Relaxed surfaces of SrNd2Te4 (P2/m)

Miller indices refer to the conventional cell with roughly a = 7.8 Å, b = 4.6 Å, c = 8.1 Å, beta = 108.1°. A slab's termination, or an adsorbate's site, needn't be the most stable one. Unless it was free, the lattice is the bulk crystal's, which may come from another functional.

A (111) slab (8 Nd, 4 Sr and 16 Te atoms), relaxed in r2SCAN+rVV10:
28
Lattice="8.9854 0 0 0.15 9.2208 0 0 0 25.3791" pbc="T T F"
Te 4.572 8.868 7.169
Sr 2.4 2.144 7.799
Te 0.117 4.676 7.803
Te 0.147 9.063 7.775
Te 4.632 4.614 7.922
Nd 6.823 6.944 7.95
Nd 2.385 6.871 8.064
Sr 8.978 0.008 11.035
Nd 4.565 4.581 11.041
Nd 9.042 4.569 11.021
Te 6.782 6.882 11.03
Te 2.331 2.335 11.105
Te 2.351 6.809 11.132
Te 6.763 2.386 11.184
Te 4.481 0.205 14.247
Te 9.055 4.628 14.196
Te 0.05 0.132 14.349
Nd 2.267 2.433 14.338
Te 4.502 4.679 14.274
Sr 6.84 7.006 14.344
Nd 6.776 2.445 14.358
Nd 4.447 0.143 17.315
Nd 0.009 0.07 17.429
Te 2.201 2.4 17.457
Te 6.716 2.338 17.576
Sr 4.432 4.87 17.58
Te 6.836 7.172 17.604
Te 2.411 7.367 18.211

A (001) slab (8 Nd, 4 Sr and 16 Te atoms), relaxed in r2SCAN+rVV10:
28
Lattice="7.7489 0 0 0 9.0979 0 0 0 30.7674" pbc="T T F"
Sr 0.019 0 8.16
Te 5.145 0 9.741
Te 1.396 2.274 9.727
Te 1.396 6.824 9.727
Te 5.209 4.549 9.753
Nd 6.5 2.335 11.549
Nd 2.673 4.549 11.512
Nd 6.5 6.763 11.549
Nd 2.573 0 11.632
Te 0.011 0 13.348
Te 0.102 4.549 13.338
Te 3.886 2.281 13.403
Te 3.886 6.817 13.403
Sr 5.227 0 15.387
Sr 5.278 4.549 15.38
Te 2.654 0 17.43
Te 6.618 2.268 17.365
Te 2.745 4.549 17.42
Te 6.618 6.83 17.365
Nd 0.183 4.549 19.136
Nd 4.005 2.214 19.218
Nd 4.005 6.884 19.218
Nd 0.083 0 19.255
Te 5.295 0 21.014
Te 1.36 2.275 21.04
Te 5.36 4.549 21.026
Te 1.36 6.823 21.04
Sr 2.736 4.549 22.607

A (10-1) slab (8 Nd, 4 Sr and 16 Te atoms), relaxed in r2SCAN+rVV10:
28
Lattice="4.549 0 0 0 18.5157 0 0 0 28.4223" pbc="T T F"
Te 0 4.521 7.755
Te 0 0.206 7.981
Nd 2.274 2.436 8.01
Te 2.274 11.719 10.495
Sr 0 4.909 10.91
Te 2.274 7.441 10.945
Nd 0 0.226 10.993
Sr 0 14.038 11.048
Te 2.274 16.429 11.065
Te 2.274 2.45 11.169
Nd 0 9.65 11.171
Te 0 0.164 14.214
Te 0 5.163 14.209
Nd 2.274 7.305 14.181
Te 0 9.635 14.154
Nd 2.274 16.538 14.241
Te 0 14.208 14.268
Te 2.274 2.877 17.253
Nd 0 14.192 17.251
Nd 0 5.101 17.429
Te 2.274 7.414 17.357
Sr 0 9.804 17.375
Sr 0 0.418 17.512
Te 2.274 16.402 17.477
Te 2.274 12.123 17.927
Nd 2.274 2.891 20.412
Te 0 5.121 20.441
Te 0 0.806 20.667

A (110) slab (16 Nd, 8 Sr and 32 Te atoms), relaxed in r2SCAN+rVV10:
56
Lattice="8.9854 0 0 -4.3059 15.4555 0 0 0 31.0004" pbc="T T F"
Te 4.65 12.191 7.552
Sr 8.844 0.004 8.013
Te 6.855 2.502 8.249
Te 0.165 10.141 8.637
Te 2.291 2.065 8.725
Nd 2.401 11.931 9.693
Nd -2.038 11.987 9.725
Nd 4.616 3.921 9.781
Nd 0.062 3.98 9.893
Te 2.376 6.031 10.548
Te 0.244 13.965 10.579
Te 6.784 6.054 10.687
Te 4.61 14.077 10.944
Sr 0.106 8.342 11.36
Sr 2.334 0.644 11.677
Te 2.503 10.513 12.48
Te -2.069 10.59 12.505
Te 4.675 2.754 12.629
Te 0.099 2.795 12.72
Nd 2.397 4.863 13.55
Nd 6.885 4.86 13.577
Nd 0.246 12.563 13.553
Nd 4.728 12.553 13.573
Te 0.136 6.883 14.499
Te 4.668 6.806 14.582
Te 2.495 14.53 14.609
Te -1.999 14.571 14.575
Sr 2.447 9.025 15.419
Sr 4.611 1.269 15.581
Te 2.39 3.488 16.418
Te 0.258 11.22 16.391
Te 4.752 11.179 16.425
Te 6.923 3.411 16.502
Nd 0.174 5.434 17.424
Nd -1.975 13.196 17.428
Nd 2.507 13.187 17.447
Nd 4.662 5.431 17.451
Te -2.025 7.499 18.281
Te 2.384 7.54 18.372
Te -4.164 15.159 18.495
Te 0.25 15.237 18.52
Sr 4.725 9.65 19.324
Sr 6.952 1.952 19.64
Te -1.857 11.673 20.057
Te 0.274 4.24 20.313
Te 2.509 11.785 20.421
Te 4.683 4.263 20.453
Nd 6.997 6.314 21.108
Nd 2.443 6.373 21.219
Nd 0.352 13.819 21.308
Nd 4.791 13.762 21.275
Te 4.768 8.229 22.275
Te 6.894 0.153 22.363
Te 0.204 7.792 22.751
Sr -1.785 10.29 22.987
Te -1.897 13.559 23.448
